Relaxed structures: amorphous Ta76Ti14Si10 oxide

A learned potential made each cell by melting and quenching, and DFT then relaxed it at 0 K.

A cell of the glass, with its volume free (O69Si3Ta22Ti4), relaxed in r2SCAN+rVV10:
98
Lattice="10.8286 0 0 0 10.8286 0 0 0 10.8286" pbc="T T T"
Si 2.849 10.107 0.206
O 5.217 1.429 0.284
O 5.843 6.371 0.302
O 7.263 3.519 0.381
O 1.294 5.625 0.366
Ta 1.079 3.663 0.578
O 2.122 8.741 0.717
O 9.728 10.319 0.655
O 10.048 4.231 0.778
O 2.948 3.883 0.86
Ta 4.493 5.047 0.984
O 7.817 8.144 1.011
O 3.815 10.431 1.463
O 7.146 10.724 1.46
Ta 8.487 3.842 1.7
O 9.042 1.946 1.922
Ta 5.461 0.404 1.996
O 3.679 6.462 2.047
O 8.078 5.69 2.081
O 0.851 2.695 2.213
Ta 8.942 0.116 2.289
O 5.262 4.194 2.355
Ta 8.264 7.443 2.753
O 5.527 1.94 2.976
O 10.682 10.589 3.151
O 10.017 7.3 3.285
O 1.676 7.672 3.299
Si 3.134 6.985 3.486
O 8.353 9.373 3.469
O 7.902 3.664 3.599
O 0.288 4.903 3.609
O 2.897 3.366 3.67
O 5.518 10.158 3.707
O 7.933 0.884 3.983
Ta 1.053 3.186 4.104
Ta 4.708 3.278 4.151
O 6.987 7.402 4.183
O 4.227 7.849 4.351
O 2.579 9.986 4.41
O 2.608 5.799 4.511
Ta 0.576 6.565 4.531
O 5.362 5.085 4.612
Ta 0.721 10.407 4.774
O 1.258 1.443 4.893
Ta 7.83 2.41 4.947
O 4.058 1.333 4.978
O 9.921 2.72 5.032
Ta 4.284 9.837 5.079
Ti 7.53 9.296 5.287
O 6.074 2.665 5.548
O 0.466 8.622 5.514
Ta 5.792 6.596 5.614
O 9.843 6.139 5.652
O 9.987 0.14 5.819
O 1.205 4.05 5.995
O 3.794 3.632 6.077
O 5.733 8.662 6.14
Si 10.017 1.671 6.301
O 8.42 8.275 6.327
O 1.472 6.696 6.423
Ti 2.827 5.304 6.537
O 7.337 10.692 6.464
O 7.222 6.002 6.656
O 4.343 6.27 6.809
O 4.565 10.777 6.811
Ta 4.152 1.912 6.858
O 8.508 1.969 6.878
O 3.237 8.738 7.036
O 1.3 10.439 7.082
Ta 9.057 6.53 7.293
O 0.248 2.051 7.445
Ta 1.272 8.445 7.396
Ti 0.719 3.912 7.859
O 10.278 7.878 7.938
O 2.703 1.573 8.011
O 10.144 5.005 7.98
O 5.434 2.349 8.157
O 2.291 4.706 8.19
Ta 4.748 9.3 8.19
Ta 7.873 0.225 8.272
Ta 1.096 0.677 8.739
O 6.089 10.542 8.748
O 9.89 0.231 8.776
O 1.965 7.262 8.902
O 5.76 7.884 8.892
O 8.163 6.391 9.182
O 0.911 9.5 9.247
O 8.136 9.278 9.3
O 7.676 1.7 9.394
O 0.854 2.793 9.72
O 3.712 9.698 9.695
Ti 9.866 9.43 9.937
Ta 6.026 2.609 9.972
O 4.985 4.165 10.119
Ta 7.069 7.425 10.2
O 1.927 0.53 10.538
Ta 1.249 7.368 10.589
O 10.272 7.741 10.642

A cell of the glass, with its volume free (O69Si3Ta22Ti4), relaxed in r2SCAN+rVV10:
98
Lattice="11.0129 0 0 0 11.0129 0 0 0 11.0129" pbc="T T T"
O 8.551 2.637 0.073
O 2.904 8.611 0.056
O 4.398 10.766 0.209
Si 5.792 0.552 0.408
O 5.467 2.141 0.453
O 8.978 8.331 0.671
Ta 7.163 7.673 0.92
O 0.836 6.826 1.011
O 9.568 5.141 1.065
O 5.473 6.648 1.41
O 1.614 10.896 1.43
O 10.231 1.85 1.501
Ta 3.279 9.909 1.511
O 6.967 4.203 1.628
O 6.608 0.102 1.732
Ta 8.751 3.547 1.703
Ta 10.916 5.868 2.286
O 4.879 9.236 2.445
Ta 0.483 0.978 2.49
O 1.879 2.421 2.591
O 4.516 3.801 2.581
O 3.8 0.593 2.655
Ta 5.773 5.309 2.66
O 2.424 8.573 2.722
O 7.549 6.357 2.806
O 7.381 8.765 2.769
Si 6.279 9.967 2.855
O 10.312 4.024 3.049
O 10.419 10.534 3.146
O 1.463 5.197 3.211
Ta 3.724 2.296 3.371
O 10.095 7.067 3.398
O 8.134 2.947 3.538
O 4.469 6.438 3.966
Ta 0.855 3.627 4.196
O 0.17 1.71 4.283
Ta 8.301 7.308 4.322
Ta 3.191 7.912 4.288
O 6.233 10.614 4.315
O 6.312 4.796 4.582
O 2.632 3.114 4.83
O 4.776 1.943 4.982
O 3.75 9.522 4.996
Ta 9.992 10.589 4.977
Ti 7.836 3.777 5.056
O 9.061 8.961 5.074
O 8.42 0.655 5.255
O 8.735 5.594 5.271
O 6.728 7.358 5.324
O 1.709 7.48 5.315
Ti 6.266 0.732 5.708
O 0.403 4.511 5.722
O 0.664 9.907 5.666
Ta 5.301 6.08 5.943
O 7.003 2.465 6.178
O 4.334 4.495 6.28
O 4.112 7.481 6.335
O 9.233 3.365 6.396
O 4.944 0.049 6.716
O 10.388 0.795 6.652
O 2.335 1.236 6.657
Ta 3.586 2.731 6.667
O 10.427 7.016 6.807
Ti 4.17 9.426 6.846
Ti 8.67 1.634 6.971
Ta 10.017 5.148 7.01
Ta 0.86 8.196 6.963
Ta 1.017 0.147 7.498
O 7.396 0.109 7.451
O 2.512 9.714 7.525
O 6.104 6.048 7.648
O 2.338 3.622 7.755
O 11.007 9.531 7.976
O 4.676 2.312 8.147
O 5.588 8.984 8.108
O 8.563 5.343 8.208
O 0.132 4.752 8.419
O 1.714 7.382 8.431
O 9.134 1.782 8.736
Ta 6.958 9.924 8.906
O 0.653 1.003 9.102
O 6.846 3.41 9.153
Ta 6.92 5.271 9.169
O 8.637 9.095 9.189
Ta 1.612 3.964 9.496
Ta 5 3.097 9.885
O 6.636 0.39 10.04
O 5.081 4.948 10.007
O 3.105 2.985 10.201
O 2.144 5.575 10.24
Ta 10.071 1.619 10.324
O 0.101 8.537 10.256
Ta 1.63 7.46 10.382
O 0.289 3.099 10.544
Si 9.658 9.188 10.489
O 7.483 6.286 10.659
O 6.477 8.882 10.76
O 9.824 10.785 10.806

A cell of the glass, with its volume free (O69Si3Ta22Ti4), relaxed in r2SCAN+rVV10:
98
Lattice="10.9581 0 0 0 10.9581 0 0 0 10.9581" pbc="T T T"
O 3.432 9.885 0.136
Ti 2.065 5.541 0.217
O 9.463 7.169 0.518
O 3.58 6.639 0.551
Ta 2.55 8.508 0.852
O 6.561 2.767 0.966
Ta 7.988 10.002 1.039
O 2.633 4.099 1.063
Ta 3.055 2.269 1.21
O 6.196 5.591 1.315
Ta 10.167 5.688 1.261
O 8.638 4.446 1.391
O 1.064 6.477 1.423
O 6.471 9.142 1.627
O 10.459 0.885 1.697
O 7.508 0.587 1.968
O 1.192 9.266 1.963
O 9.439 9.346 2.041
Ta 4.807 6.458 2.162
O 3.931 8.28 2.226
O 4.958 0.265 2.422
O 4.437 2.731 2.388
Ta 6.17 1.862 2.549
O 1.955 1.584 2.666
Si 10.827 9.316 2.892
O 10.311 3.1 3.113
O 9.939 5.748 3.132
Ta 5.226 9.576 3.222
O 3.907 5.383 3.268
Ta 0.265 1.546 3.437
O 7.464 2.846 3.519
O 5.885 7.487 3.497
Ta 8.694 4.27 3.574
O 10.854 8.076 3.92
O 10.892 10.596 3.908
O 7.288 5.431 4.171
O 3.732 9.619 4.386
O 6.592 9.978 4.41
Si 6.91 6.921 4.675
O 8.31 7.73 4.684
O 5.846 1.401 4.848
O 2.593 7.021 4.83
O 8.814 0.542 4.968
O 1.424 4.442 5.094
Ti 3.083 5.184 5.106
O 4.463 3.842 5.245
Si 9.842 7.799 5.167
O 0.272 1.611 5.409
O 9.383 4.028 5.352
Ta 2.677 8.654 5.696
Ta 7.184 0.257 5.844
O 3.092 1.662 5.819
O 1.644 10.37 5.888
Ti 10.849 4.8 6.033
O 10.373 6.53 5.99
O 6.072 7.064 6.017
Ta 10.353 0.009 6.128
O 9.946 9.127 6.097
Ta 4.812 2.329 6.255
O 4.109 8.637 6.802
O 3.265 5.46 6.903
O 6.678 9.813 6.977
O 6.666 1.688 7.152
Ta 2.289 0.695 7.285
O 1.5 8.185 7.256
O 8.82 0.466 7.41
Ta 5.816 8.184 7.656
O 4.194 0.849 7.818
O 4.895 3.53 7.77
O 10.936 4.424 7.833
O 0.343 10.866 7.876
O 7.623 7.574 8.055
O 1.727 2.286 8.166
Ta 4.134 5.021 8.552
O 5.051 6.639 8.586
O 2.603 10.286 8.707
Ta 0.965 9.024 8.815
Ta 7.719 1.33 8.9
O 10.284 8.035 8.921
O 5.172 9.267 9.14
Ta 0.664 3.431 9.252
O 10.149 2.237 9.407
O 2.387 4.728 9.421
O 7.606 3.071 9.488
Ti 4.384 10.839 9.539
O 6.219 0.589 9.623
Ta 8.622 7.466 9.607
O 7.985 5.689 9.972
O 5.227 4.485 10.143
O 1.816 7.854 10.114
O 7.845 8.969 10.349
O 0.43 10.211 10.437
O 8.733 0.431 10.501
Ta 10.67 0.892 10.817
O 3.894 1.432 10.768
O 0.2 4.714 10.762
O 1.245 2.12 10.888
Ta 6.928 4.342 10.88

A cell of the glass, with its volume free (O69Si3Ta22Ti4), relaxed in r2SCAN+rVV10:
98
Lattice="10.9546 0 0 0 10.9546 0 0 0 10.9546" pbc="T T T"
O 7.796 4.385 0.122
O 2.275 4.011 0.277
O 4.86 9.578 0.412
O 3.769 2.15 0.519
Ti 4.695 0.588 0.915
Ta 10.9 1.04 1.081
Ta 9.532 4.448 1.23
O 0.247 5.929 1.205
O 5.293 7.096 1.176
O 10.696 2.855 1.251
Ti 7.087 7.296 1.532
O 2.829 8.179 1.533
Si 4.419 8.414 1.527
O 6.163 1.191 1.702
Ta 3.418 3.815 1.84
O 8.3 5.943 1.84
O 0.214 8.505 1.911
O 9.598 10.816 1.852
O 8.278 3.086 1.977
O 5.286 3.788 2.099
Ta 1.498 6.966 2.175
O 7.831 8.835 2.198
O 3.647 0.118 2.351
O 2.817 5.54 2.354
O 0.966 0.674 2.713
Ta 9.676 9.158 2.789
Ta 6.75 2.621 2.853
O 4.883 8.749 3.065
O 2.765 2.707 3.17
O 9.887 4.7 3.186
Ti 2.555 0.876 3.527
O 6.761 6.864 3.643
O 9.406 7.432 3.737
Ta 8.524 5.784 3.901
O 7.805 1.436 4.013
O 1.1 6.971 3.972
O 7.039 4.239 4.213
O 5.462 2.195 4.474
O 10.149 9.829 4.514
Ta 6.001 8.388 4.569
O 5.943 10.293 4.992
O 2.865 0.095 5.198
O 3.936 4.658 5.2
Ta 6.899 0.848 5.534
Ta 5.58 3.855 5.564
Si 1.195 7.248 5.574
O 7.743 8.378 5.582
O 2.271 8.472 5.639
O 9.035 5.657 5.701
O 5.039 7.7 5.966
O 8.414 10.868 5.995
Ta 9.318 9.15 6.118
O 1.737 2.739 6.224
O 1.577 5.785 6.164
O 10.758 7.819 6.221
O 6.179 5.377 6.632
Ta 2.658 4.268 6.749
O 6.56 2.412 6.752
O 10.43 3.627 6.769
Ta 2.502 9.99 6.772
O 4.345 3.134 7.027
O 0.967 0.108 7.114
Ta 0.233 1.945 7.323
Ta 9.661 5.231 7.398
O 9.425 1.366 7.682
Ta 5.466 6.765 7.726
O 4.145 10.176 7.763
O 6.432 0.197 7.854
O 3.571 6.289 7.85
O 8.62 6.88 8.011
O 9.185 9.661 8.067
O 8.3 4.228 8.209
O 6.534 8.356 8.191
O 2.052 8.601 8.168
O 0.182 5.952 8.325
Ta 5.253 1.837 8.358
O 2.406 4.027 8.587
O 3.352 1.568 8.723
Si 2.861 7.424 8.898
O 0.595 2.349 9.044
Ta 8.398 0.537 9.054
O 6.111 5.778 9.202
Ta 5.454 9.719 9.187
O 4.361 8.046 9.281
Ta 8.5 8.19 9.311
O 7.266 2.054 9.36
O 5.205 3.326 9.504
Ta 6.993 4.111 9.526
O 7.415 9.935 9.885
O 5.172 0.539 9.952
Ta 2.331 2.557 9.979
Ti 0.243 6.273 10.12
O 2.067 6.772 10.132
O 10.169 7.813 10.106
O 9.627 0.761 10.394
O 10.13 4.777 10.367
O 7.548 7.443 10.731
O 1.471 1.005 10.93

A cell of the glass, with its volume free (O69Si3Ta22Ti4), relaxed in r2SCAN+rVV10:
98
Lattice="11.083 0 0 0 11.083 0 0 0 11.083" pbc="T T T"
Ta 3.049 6.221 0.092
O 2.549 8.039 0.136
O 1.193 5.545 0.217
Ta 6.676 5.736 0.242
O 6.796 10.462 0.221
O 8.105 1.644 0.454
O 7.967 7.067 0.638
Si 3.056 9.448 0.706
O 1.84 10.495 0.733
O 5.289 1.937 0.937
O 10.587 0.274 1.194
O 1.002 2.767 1.165
Ta 7.932 8.964 1.161
Ta 3.561 2.538 1.313
O 9.996 4.169 1.38
Ta 6.813 1.004 1.766
O 3.324 6.187 1.948
O 6.274 8.588 1.924
O 6.016 5.388 2.005
O 8.25 10.677 2.23
O 3.511 9.304 2.252
O 2.967 1.117 2.433
O 3.782 3.79 2.634
O 9.351 8.502 2.557
Ta 10.852 3.099 2.795
Ti 10.151 10.543 2.803
O 5.628 11.049 2.754
O 7.257 2.454 2.948
O 0.751 9.802 3.089
Ta 4.518 5.559 3.367
O 10.487 1.314 3.494
Ta 5.292 9.219 3.523
Ta 2.409 10.691 3.454
O 1.02 3.897 3.82
O 8.018 5.928 3.831
O 5.027 7.354 3.847
O 9.529 3.839 3.947
Ta 7.508 4.01 4.048
Ta 9.324 7.218 4.066
O 5.74 4.463 4.422
O 10.807 6.239 4.47
O 3.804 9.976 4.52
O 6.849 9.554 4.558
O 1.546 0.664 4.723
O 9.73 10.379 4.716
O 3.462 5.618 5.035
Ta 10.823 0.845 5.549
Ti 0.03 4.51 5.469
O 8.901 8.162 5.566
O 7.72 3.268 5.72
O 10.918 2.64 5.969
Ta 8.081 9.989 6.007
O 8.878 0.87 6.252
O 6.584 0.269 6.519
O 1.393 4.847 6.53
O 9.833 5.094 6.743
Ta 3.025 5.838 6.821
O 3.534 10.777 6.781
O 7.311 6.17 6.892
O 1.984 7.462 6.938
O 0.616 10.95 6.912
Ta 7.469 1.997 7.148
O 6.887 8.851 7.087
O 4.629 6.93 7.336
O 5.62 2.342 7.423
Ti 4.902 0.619 7.455
O 9.212 9.865 7.663
O 3.646 4.338 7.938
Ta 6.256 7.389 8.038
Ti 2.116 10.923 7.95
Ta 8.593 5.448 8.051
O 3.104 1.495 8.291
O 7.938 3.632 8.292
Si 1.983 7.894 8.517
O 9.064 7.274 8.684
O 2.674 9.339 8.713
O 8.064 1.323 8.877
O 5.499 0 9.015
O 2.628 6.53 9.141
O 0.483 8.157 9.083
Ta 9.852 8.873 9.066
Ta 2.952 3.167 9.227
O 1.213 3.646 9.304
O 6.961 6.036 9.327
O 0.701 0.078 9.437
O 6.085 8.552 9.642
O 9.646 4.689 9.793
Ta 8.528 2.709 10.096
Si 5.672 10.008 10.199
O 10.405 2.278 10.366
O 9.156 9.323 10.73
O 2.655 1.703 10.76
O 4.915 6.301 10.833
O 3.503 4.049 10.908
O 7.298 4.011 10.944
Ta 0.021 4.174 10.9
O 4.27 10.034 10.957
Ta 0.835 0.877 11.075

A cell of the glass, with its volume free (O69Si3Ta22Ti4), relaxed in r2SCAN+rVV10:
98
Lattice="11.1331 0 0 0 11.1331 0 0 0 11.1331" pbc="T T T"
O 1.221 6.909 0.203
O 3.989 7.079 0.177
Ta 6.825 2.123 0.268
O 9.584 6.382 0.338
O 5.302 9.964 0.345
Ta 1.273 3.56 0.358
Ta 4.601 5.058 0.419
Ta 5.8 8.2 0.73
O 5.445 3.441 0.847
O 2.867 4.449 0.894
O 1.257 1.867 0.989
O 7.562 8.609 1.155
O 6.052 6.043 1.328
O 2.361 9.371 1.304
Ta 2.113 0.116 1.488
O 0.205 4.707 1.568
Ta 11.096 6.824 1.629
O 6.851 1.18 1.883
O 10.256 8.499 1.917
O 8.525 4.449 2.21
O 4.967 8.279 2.459
O 3.286 0.884 2.66
O 10.401 2.468 2.721
O 8.881 10.801 2.728
O 0.58 11.108 2.691
Ti 7.144 5.46 2.805
O 1.543 7.065 2.832
Ta 8.577 8.798 2.814
O 7.845 7.048 3.242
O 10.326 6.211 3.304
Ta 10.198 4.336 3.375
Ta 10.202 0.814 3.5
O 6.888 9.668 3.633
Ta 6.795 0.548 3.724
O 4.886 10.851 3.972
O 6.084 4.745 4.101
Si 3.983 1.21 4.153
O 8.337 1.645 4.25
O 5.493 1.914 4.174
Ta 5.099 8.868 4.282
O 3.071 2.693 4.368
O 0.733 4.244 4.454
O 3.25 5.627 4.494
Ta 1.989 7.226 4.617
O 9.251 8.911 4.619
O 3.203 8.62 4.672
O 8.979 4.359 4.793
O 5.568 7.16 4.867
O 0.499 8.12 5.236
Ta 2.436 4.114 5.349
O 10.46 0.976 5.358
O 3.183 0.572 5.509
O 7.232 0.169 5.74
Ta 5.366 5.468 5.749
Ti 8.733 1.325 6.154
Ta 9.956 8.312 6.244
O 5.551 9.399 6.167
O 4.108 4.181 6.408
O 1.752 6.102 6.449
O 9.588 6.439 6.384
Ta 8.829 4.737 6.682
O 6.956 5.192 6.659
O 8.21 2.826 6.844
O 10.592 3.884 6.868
O 10.37 9.975 7.025
O 1.801 2.845 7.072
Ta 2.629 1.08 7.196
O 8.152 8.59 7.177
Ta 6.964 9.997 7.21
O 4.856 6.728 7.319
O 8.328 0.367 7.895
O 0.242 7.861 7.898
O 1.436 11.045 7.89
Si 1.265 6.573 7.966
O 4.053 0.815 8.289
Ta 0.329 3.412 8.446
O 10.314 1.87 8.64
Ti 0.208 9.789 8.602
O 8.885 5.131 8.699
O 0.588 5.309 8.717
O 6.081 10.207 8.82
O 2.54 6.949 8.913
Ta 4.513 7.072 9.075
Si 9.227 0.769 9.218
O 3.824 8.998 9.518
O 1.83 3.112 9.718
O 4.725 5.177 9.711
O 10.092 10.606 9.656
Ta 4.536 10.804 9.905
O 6.111 7.587 9.996
O 1.211 9.245 10.006
O 5.594 1.286 10.366
O 8.342 1.327 10.448
O 10.63 3.714 10.411
Ta 9.123 4.873 10.488
O 2.99 0.282 10.881
O 7.645 3.84 10.852
Ti 2.354 8.262 10.942
